Relaxed structures: P63mc GaN(10-10) on P42/nmc ZrO2(101)

4 cells of GaN(10-10) on 3 of ZrO2(101), with [1-210] along [10-1]; the film is strained by +4.1% and −0.7% in the plane and −0.7% along its normal. The learned potential PET-MAD placed the film on the substrate, for up to three pairs of terminations. DFT then relaxed up to 6 Å on each side of the interface, with the rest of the substrate held and the rest of the film rigid, and the same atoms of each slab alone.

The interface (56 Ga, 56 N, 84 O and 42 Zr atoms), relaxed in r2SCAN+rVV10:
238
Lattice="0 6.3232 0 -10.7875 0 0 0 0 51.84" pbc="T T F"
O -9.009 5.756 6.681
O -5.413 5.756 6.681
O -1.818 5.756 6.681
O -10.786 2.259 6.897
O -7.19 2.259 6.897
O -3.594 2.259 6.897
Zr -8.994 1.315 7.511
Zr -5.399 1.315 7.511
Zr -1.803 1.315 7.511
Zr -10.769 4.576 7.627
Zr -7.173 4.576 7.627
Zr -3.577 4.576 7.627
O -8.983 3.701 8.199
O -5.387 3.701 8.199
O -1.791 3.701 8.199
O -7.2 0.112 8.458
O -3.604 0.112 8.458
O -0.009 0.112 8.458
O -8.995 1.537 9.595
O -5.399 1.537 9.595
O -1.803 1.537 9.595
O -10.783 4.298 9.863
O -7.187 4.298 9.863
O -3.591 4.298 9.863
Zr -10.786 0.289 10.51
Zr -7.19 0.289 10.51
Zr -3.594 0.289 10.51
Zr -8.988 3.415 10.455
Zr -5.392 3.415 10.455
Zr -1.796 3.415 10.455
O -8.988 5.743 11.082
O -5.393 5.743 11.082
O -1.797 5.743 11.082
O -7.193 2.171 11.361
O -3.597 2.171 11.361
O -0.001 2.171 11.361
O -8.99 3.611 12.545
O -5.394 3.611 12.545
O -1.798 3.611 12.545
O -7.192 0.022 12.84
O -3.596 0.022 12.84
O 0 0.022 12.84
Zr -7.192 2.328 13.432
Zr -3.596 2.328 13.432
Zr 0 2.328 13.432
Zr -8.99 5.489 13.432
Zr -5.394 5.489 13.432
Zr -1.798 5.489 13.432
O -8.99 1.471 14.024
O -5.394 1.471 14.024
O -1.798 1.471 14.024
O -7.192 4.206 14.319
O -3.596 4.206 14.319
O 0 4.206 14.319
O -8.99 5.655 15.503
O -5.394 5.655 15.503
O -1.798 5.655 15.503
O -7.192 2.067 15.797
O -3.596 2.067 15.797
O 0 2.067 15.797
Zr -8.99 1.211 16.39
Zr -5.394 1.211 16.39
Zr -1.798 1.211 16.39
Zr -7.192 4.372 16.39
Zr -3.596 4.372 16.39
Zr 0 4.372 16.39
O -8.99 3.516 16.982
O -5.394 3.516 16.982
O -1.798 3.516 16.982
O -7.192 6.251 17.276
O -3.596 6.251 17.276
O 0 6.251 17.276
O -8.99 1.377 18.46
O -5.394 1.377 18.46
O -1.798 1.377 18.46
O -7.192 4.112 18.755
O -3.596 4.112 18.755
O 0 4.112 18.755
Zr -7.192 0.094 19.347
Zr -3.596 0.094 19.347
Zr 0 0.094 19.347
Zr -8.99 3.256 19.347
Zr -5.394 3.256 19.347
Zr -1.798 3.256 19.347
O -8.99 5.561 19.939
O -5.394 5.561 19.939
O -1.798 5.561 19.939
O -7.192 1.973 20.234
O -3.596 1.973 20.234
O 0 1.973 20.234
O -9.034 3.41 21.389
O -5.4 3.422 21.448
O -1.792 3.415 21.444
O -7.221 6.131 21.734
O -3.504 6.197 21.742
O -0.017 6.16 21.767
Zr -10.773 2.101 22.206
Zr -5.323 5.321 22.172
Zr -7.292 2.157 22.332
Zr -3.513 2.217 22.355
Zr -8.966 5.317 22.463
Zr -1.776 5.298 22.469
O -5.381 1.223 22.786
O -9.06 1.286 22.986
O -1.722 1.366 23.118
O -10.721 3.95 23.226
O -7.496 3.958 23.221
O -3.515 4.088 23.231
O -5.626 5.258 24.166
O -1.737 5.463 24.532
O -8.804 5.604 24.632
O -7.025 1.996 24.686
O -3.788 2.022 24.67
Zr -5.394 0.798 24.888
Zr -0.014 3.798 25.265
Zr -7.258 4.233 25.323
Zr -3.53 4.166 25.439
Zr -2.131 0.964 25.554
O -1.83 3.033 25.596
O -8.957 3.07 25.591
Zr -8.657 1.048 25.762
O -3.843 6.13 25.895
O 0 1.391 26.092
O -5.425 3.709 26.265
O -6.713 6.317 26.256
O -0.028 5.129 26.585
N -2.454 1.118 27.782
N -7.902 4.316 27.85
N -2.735 4.29 27.816
N -8.223 1.177 27.901
Ga -6.29 0.943 28.048
Ga -0.52 1.199 28.027
Ga -5.995 4.175 28.058
Ga -0.809 4.441 28.123
Ga -3.293 2.657 28.696
Ga -3.321 5.9 28.689
N -5.333 2.508 28.791
N -10.725 2.845 28.823
Ga -8.74 2.83 28.754
Ga -8.749 5.811 28.779
N -5.31 5.813 28.824
N -10.711 5.959 28.976
N -8.033 2.722 30.61
Ga -6.036 2.654 30.642
N -2.643 2.701 30.583
N -8.017 5.878 30.621
N -2.65 5.881 30.594
Ga -0.644 2.745 30.656
Ga -6.023 5.835 30.664
Ga -0.66 5.922 30.728
Ga -8.724 1.141 31.524
Ga -3.334 1.128 31.524
N -5.33 4.246 31.53
Ga -8.721 4.3 31.538
Ga -3.328 4.287 31.508
N -5.332 1.096 31.555
N -10.722 1.182 31.571
N -10.727 4.315 31.562
N -8.036 1.134 33.364
Ga -6.037 1.131 33.363
N -2.642 1.134 33.364
Ga -0.643 1.131 33.363
N -8.036 4.295 33.364
Ga -6.037 4.292 33.363
N -2.642 4.295 33.364
Ga -0.643 4.292 33.363
N -10.733 2.713 34.275
Ga -8.734 2.714 34.276
N -5.34 2.713 34.275
Ga -3.34 2.714 34.276
N -10.733 5.874 34.275
Ga -8.734 5.875 34.276
N -5.34 5.874 34.275
Ga -3.34 5.875 34.276
N -8.036 2.714 36.101
Ga -6.037 2.712 36.1
N -2.642 2.714 36.101
Ga -0.643 2.712 36.1
N -8.036 5.876 36.101
Ga -6.037 5.873 36.1
N -2.642 5.876 36.101
Ga -0.643 5.873 36.1
N -10.733 1.132 37.012
Ga -8.734 1.133 37.014
N -5.34 1.132 37.012
Ga -3.34 1.133 37.014
N -10.733 4.293 37.012
Ga -8.734 4.294 37.014
N -5.34 4.293 37.012
Ga -3.34 4.294 37.014
N -8.036 1.134 38.839
Ga -6.037 1.131 38.838
N -2.642 1.134 38.839
Ga -0.643 1.131 38.838
N -8.036 4.295 38.839
Ga -6.037 4.292 38.838
N -2.642 4.295 38.839
Ga -0.643 4.292 38.838
N -10.733 2.713 39.75
N -5.34 2.713 39.75
N -10.733 5.874 39.75
N -5.34 5.874 39.75
Ga -8.734 2.714 39.751
Ga -3.34 2.714 39.751
Ga -8.734 5.875 39.751
Ga -3.34 5.875 39.751
N -8.028 2.712 41.581
Ga -6.02 2.711 41.586
N -2.634 2.712 41.581
Ga -0.626 2.711 41.586
N -8.028 5.874 41.581
Ga -6.02 5.873 41.586
N -2.634 5.874 41.581
Ga -0.626 5.873 41.586
Ga -8.754 1.132 42.435
Ga -3.361 1.132 42.435
Ga -8.754 4.294 42.435
Ga -3.361 4.294 42.435
N -10.734 1.131 42.479
N -5.34 1.131 42.479
N -10.734 4.292 42.479
N -5.34 4.292 42.479
N -8.007 1.132 44.341
N -2.613 1.132 44.341
N -8.007 4.293 44.341
N -2.613 4.293 44.341
Ga -6.008 1.132 44.397
Ga -0.614 1.132 44.397
Ga -6.008 4.294 44.397
Ga -0.614 4.294 44.397
Ga -8.903 2.713 44.921
Ga -3.509 2.713 44.921
Ga -8.903 5.875 44.921
Ga -3.509 5.875 44.921
N -10.704 2.712 45.163
N -5.311 2.712 45.163
N -10.704 5.873 45.163
N -5.311 5.873 45.163

The strained slab of P63mc GaN(10-10) alone (56 Ga and 56 N atoms), relaxed in r2SCAN+rVV10:
112
Lattice="0 6.3232 0 -10.7875 0 0 0 0 30.24" pbc="T T F"
N -8.009 1.137 6.521
N -2.615 1.137 6.521
N -8.009 4.298 6.521
N -2.615 4.298 6.521
Ga -6.207 1.137 6.75
Ga -0.813 1.137 6.75
Ga -6.207 4.298 6.75
Ga -0.813 4.298 6.75
N -10.705 2.717 7.336
Ga -8.706 2.717 7.275
N -5.311 2.717 7.336
Ga -3.313 2.717 7.275
N -10.705 5.879 7.336
Ga -8.706 5.879 7.275
N -5.311 5.879 7.336
Ga -3.313 5.879 7.275
N -8.039 2.717 9.201
Ga -6.059 2.717 9.236
N -2.646 2.717 9.201
Ga -0.665 2.717 9.236
N -8.039 5.879 9.201
Ga -6.059 5.879 9.236
N -2.646 5.879 9.201
Ga -0.665 5.879 9.236
N -10.727 1.136 10.097
Ga -8.717 1.137 10.088
N -5.334 1.136 10.097
Ga -3.324 1.137 10.088
N -10.727 4.298 10.097
Ga -8.717 4.298 10.088
N -5.334 4.298 10.097
Ga -3.324 4.298 10.088
N -8.039 1.138 11.927
Ga -6.04 1.135 11.926
N -2.645 1.138 11.927
Ga -0.646 1.135 11.926
N -8.039 4.3 11.927
Ga -6.04 4.297 11.926
N -2.645 4.3 11.927
Ga -0.646 4.297 11.926
N -10.736 2.717 12.838
Ga -8.737 2.718 12.84
N -5.342 2.717 12.838
Ga -3.343 2.718 12.84
N -10.736 5.879 12.838
Ga -8.737 5.88 12.84
N -5.342 5.879 12.838
Ga -3.343 5.88 12.84
N -8.039 2.719 14.665
Ga -6.04 2.716 14.664
N -2.645 2.719 14.665
Ga -0.646 2.716 14.664
N -8.039 5.881 14.665
Ga -6.04 5.878 14.664
N -2.645 5.881 14.665
Ga -0.646 5.878 14.664
N -10.736 1.137 15.576
Ga -8.737 1.138 15.577
N -5.342 1.137 15.576
Ga -3.343 1.138 15.577
N -10.736 4.298 15.576
Ga -8.737 4.299 15.577
N -5.342 4.298 15.576
Ga -3.343 4.299 15.577
N -8.039 1.138 17.402
Ga -6.04 1.135 17.401
N -2.645 1.138 17.402
Ga -0.646 1.135 17.401
N -8.039 4.3 17.402
Ga -6.04 4.297 17.401
N -2.645 4.3 17.402
Ga -0.646 4.297 17.401
N -10.736 2.717 18.313
Ga -8.737 2.718 18.315
N -5.342 2.717 18.313
Ga -3.343 2.718 18.315
N -10.736 5.879 18.313
Ga -8.737 5.88 18.315
N -5.342 5.879 18.313
Ga -3.343 5.88 18.315
N -8.03 2.717 20.145
Ga -6.022 2.716 20.15
N -2.636 2.717 20.145
Ga -0.628 2.716 20.15
N -8.03 5.879 20.145
Ga -6.022 5.878 20.15
N -2.636 5.879 20.145
Ga -0.628 5.878 20.15
N -10.737 1.135 21.042
Ga -8.757 1.137 20.998
N -5.343 1.135 21.042
Ga -3.363 1.137 20.998
N -10.737 4.297 21.042
Ga -8.757 4.298 20.998
N -5.343 4.297 21.042
Ga -3.363 4.298 20.998
N -8.009 1.136 22.904
N -2.615 1.136 22.904
N -8.009 4.298 22.904
N -2.615 4.298 22.904
Ga -6.01 1.137 22.961
Ga -0.616 1.137 22.961
Ga -6.01 4.298 22.961
Ga -0.616 4.298 22.961
Ga -8.905 2.717 23.484
Ga -3.511 2.717 23.484
Ga -8.905 5.879 23.484
Ga -3.511 5.879 23.484
N -10.707 2.716 23.727
N -5.313 2.716 23.727
N -10.707 5.878 23.727
N -5.313 5.878 23.727
